Relaxed structures from a DFT study of these cases:
- bis(ethylcyclopentadienyl)ruthenium adsorbed on a full inhibitor layer of 3-hexyne (bound by hexyne + H* → C6H11*; 3.0 per nm²) on hydroxylated monoclinic ZrO2(-111), with 4.5 bridging OH per nm²
- the reaction O-H* + Ru(EtCp)2 → O-Ru(EtCp)* + EtCpH (Ru(EtCp)2 = bis(ethylcyclopentadienyl)ruthenium) at a full inhibitor layer of 3-hexyne (bound by hexyne + H* → C6H11*; 3.0 per nm²) on hydroxylated monoclinic ZrO2(-111), with 4.5 bridging OH per nm²
- the reaction O-[C6H11]* + Ru(EtCp)2 → O-Ru(EtCp)* + [C6H11]EtCp* (Ru(EtCp)2 = bis(ethylcyclopentadienyl)ruthenium) at a full inhibitor layer of 3-hexyne (bound by hexyne + H* → C6H11*; 3.0 per nm²) on hydroxylated monoclinic ZrO2(-111), with 4.5 bridging OH per nm²
- bis(ethylcyclopentadienyl)ruthenium adsorbed on a full inhibitor layer of 3-hexyne (bound by hexyne + H* → C6H11*; 3.0 per nm²), less one molecule per cell, on hydroxylated monoclinic ZrO2(-111), with 4.5 bridging OH per nm²
- the reaction O-H* + Ru(EtCp)2 → O-Ru(EtCp)* + EtCpH (Ru(EtCp)2 = bis(ethylcyclopentadienyl)ruthenium) at a full inhibitor layer of 3-hexyne (bound by hexyne + H* → C6H11*; 3.0 per nm²), less one molecule per cell, on hydroxylated monoclinic ZrO2(-111), with 4.5 bridging OH per nm²
- the reaction O-[C6H11]* + Ru(EtCp)2 → O-Ru(EtCp)* + [C6H11]EtCp (Ru(EtCp)2 = bis(ethylcyclopentadienyl)ruthenium) at a full inhibitor layer of 3-hexyne (bound by hexyne + H* → C6H11*; 3.0 per nm²), less one molecule per cell, on hydroxylated monoclinic ZrO2(-111), with 4.5 bridging OH per nm²

They can include metastable forms and reference structures, such as a clean host or a free molecule. Learned potentials proposed many of the starting structures, and made any amorphous part.

A slab (C19H40O78RuZr36), relaxed in r2SCAN+rVV10 with the first 45 atoms held:
174
Lattice="11.9703 0 0 -4.9808 11.1149 0 0 0 32.5" pbc="T T F"
H 0.136 2.003 6.001
H 6.455 5.707 6.001
H 0.808 9.414 6
H 7.439 2.711 6.131
H 1.79 6.416 6.131
H -3.862 10.115 6.135
O -0.314 2.757 6.399
O 6.005 6.461 6.4
O 0.357 10.167 6.4
O 7.946 3.331 6.665
O 2.297 7.037 6.664
O -3.355 10.739 6.665
O 10.665 0.424 7.316
O 5.014 4.129 7.315
O -0.636 7.834 7.316
O 4.149 0.677 7.63
O 8.146 0.699 7.563
Zr 9.684 2.355 7.648
O -1.501 4.382 7.631
O 2.496 4.404 7.561
Zr 4.033 6.059 7.648
O -3.155 8.109 7.562
O 4.819 8.087 7.63
Zr -1.617 9.764 7.648
Zr 3.741 2.632 8.046
Zr -1.91 6.337 8.046
Zr 4.411 10.042 8.046
Zr 6.226 0.108 8.101
Zr 0.575 3.813 8.1
Zr 6.894 7.518 8.101
O 1.751 2.014 8.175
O 8.07 5.719 8.178
O 2.42 9.424 8.178
Zr 0.501 0.4 8.405
Zr 6.821 4.106 8.405
Zr 1.17 7.811 8.405
O 5.89 2.14 8.743
O 0.24 5.845 8.743
O 6.559 9.55 8.743
O -0.659 2.231 9.026
O 5.661 5.936 9.027
O 0.01 9.641 9.027
O 8.57 3.07 9.241
O 2.919 6.775 9.241
O -2.731 10.48 9.241
O 3.79 3.01 9.992
O -1.854 6.711 9.99
O 4.471 10.444 9.976
O 6.672 0.19 10.307
O 1.035 3.896 10.319
O 7.356 7.589 10.311
O 0.247 0.32 10.544
O 6.568 4.024 10.542
O 0.908 7.722 10.543
Zr -0.087 5.731 10.849
Zr 6.227 9.438 10.839
Zr 5.553 2.036 10.851
O -1.409 4.169 11.031
O 4.917 7.877 11.006
O 4.247 0.462 11.055
Zr -0.267 2.339 11.156
Zr 6.042 6.038 11.163
Zr 0.393 9.741 11.163
Zr 8.618 3.544 11.276
Zr 2.967 7.266 11.253
Zr -2.682 10.955 11.271
O 9.757 1.735 11.448
O 4.092 5.442 11.414
O -1.562 9.13 11.419
Zr 8.415 0.166 11.56
Zr 2.789 3.87 11.61
Zr -2.879 7.562 11.58
O 1.797 1.865 11.896
O 8.107 5.557 11.91
O 2.456 9.291 11.867
O 7.299 1.996 12.085
O 1.657 5.701 12.102
O -4.009 9.396 12.082
O 4.572 2.936 12.446
O -1.107 6.602 12.447
O 5.189 10.301 12.415
O -0.166 2.911 13.165
O 6.111 6.533 13.175
O 0.446 10.172 13.191
O 3.341 7.38 13.391
O -2.34 11.026 13.447
O 8.947 3.638 13.5
O 8.107 0.054 13.667
O 2.478 3.759 13.721
O -3.208 7.474 13.688
Zr 1.543 1.77 14.031
Zr 2.207 9.182 14.036
Zr 7.823 5.488 14.051
O 0.225 0.207 14.182
Zr 2.104 5.823 14.34
O 0.925 7.598 14.269
Zr -3.59 9.484 14.317
Zr 5.237 10.722 14.343
Zr 7.749 2.024 14.379
Zr 4.61 3.182 14.432
Zr -1.072 7.004 14.383
O 6.634 3.848 14.499
O 5.769 1.413 14.651
Zr -1.241 3.602 14.723
O 4.311 5.219 14.73
Zr 4.99 7.347 14.736
O 6.43 8.922 14.712
O 9.841 1.603 14.811
O 0.18 5.222 14.821
Zr -0.611 10.926 14.773
O -1.517 8.965 14.881
O 3.311 1.683 15.104
O -2.321 5.479 15.089
O 3.982 9.219 15.126
O 0.401 2.563 15.749
O 1.151 10.015 15.724
O 6.719 6.379 15.753
O 3.075 6.726 15.989
O -3.305 10.368 16.234
H 0.123 1.795 16.264
H 6.399 5.641 16.298
H 1.669 10.604 16.287
O 7.785 1.864 16.489
Ru 3.925 5.085 16.706
H 8.646 4.224 16.784
H -2.576 7.939 17.04
H 3.497 0.804 17.075
C -2.391 10.054 17.144
C 8.865 2.196 17.177
H 5.133 2.401 17.235
C 9.317 3.484 17.214
H 9.451 0.163 17.256
H 2.429 2.779 17.427
C -1.364 10.903 17.439
H -0.817 4.591 17.468
C 4.612 3.242 17.677
C 3.198 3.428 17.822
C -2.603 8.723 17.809
H 7.203 8.82 17.773
C 9.521 1.051 17.897
H 10.58 1.253 18.077
C -1.558 4.051 18.077
H 5.559 0.148 18.212
C 5.237 4.382 18.251
H 6.305 4.56 18.284
H 3.101 7.729 18.297
H -1.804 8.511 18.521
C 8.002 8.675 18.501
H 0.025 9.633 18.475
C -0.307 10.675 18.481
H -1.002 3.252 18.574
C 2.967 4.64 18.563
H 9.31 5.832 18.613
H 1.997 5.045 18.807
C 4.225 5.251 18.818
H 7.854 7.706 18.983
H 7.759 0.542 19.058
C -2.113 5.029 19.113
H 5.403 6.986 19.056
C 8.816 0.759 19.224
C 3.343 7.561 19.349
H -4.047 9.451 19.265
C 4.488 6.563 19.485
H -1.316 5.485 19.706
H 4.286 11.014 19.722
H 9.166 4.526 19.793
H 3.61 8.515 19.806
H 3.928 1.02 19.903
H 8.883 1.618 19.895
H 2.442 7.2 19.851
C -0.75 11.085 19.887
H -1.608 10.49 20.21
H 4.708 6.383 20.546
H 0.053 10.951 20.616

A molecule (C13H20), relaxed in r2SCAN+rVV10:
33
C13H20
H -2.157 -1.56 0.309
C -1.189 -1.423 2.934
C -1.601 -0.289 1.993
C -1.533 -0.7 0.558
C -0.811 -0.179 -0.439
C -0.902 -0.757 -1.833
C -2.109 -0.244 -2.621
H -1.821 -2.301 2.785
H -1.275 -1.122 3.979
H -0.157 -1.726 2.749
H -0.982 0.591 2.184
H -2.629 0.006 2.233
H 0.014 -0.519 -2.381
H -0.958 -1.847 -1.766
H -3.04 -0.507 -2.115
H -2.131 -0.676 -3.623
H -2.077 0.841 -2.724
C 0.148 0.979 -0.274
C 1.589 0.565 -0.501
C 2.242 -0.532 0.262
C 2.429 -0.198 1.746
C 2.113 1.351 -1.464
C 1.109 2.299 -1.931
C -0.04 2.098 -1.261
H 0.056 1.388 0.74
H 1.633 -1.44 0.182
H 3.212 -0.756 -0.189
H 3.061 0.684 1.866
H 2.894 -1.029 2.278
H 1.471 0.01 2.224
H 3.128 1.295 -1.837
H 1.279 3.05 -2.692
H -0.966 2.645 -1.371
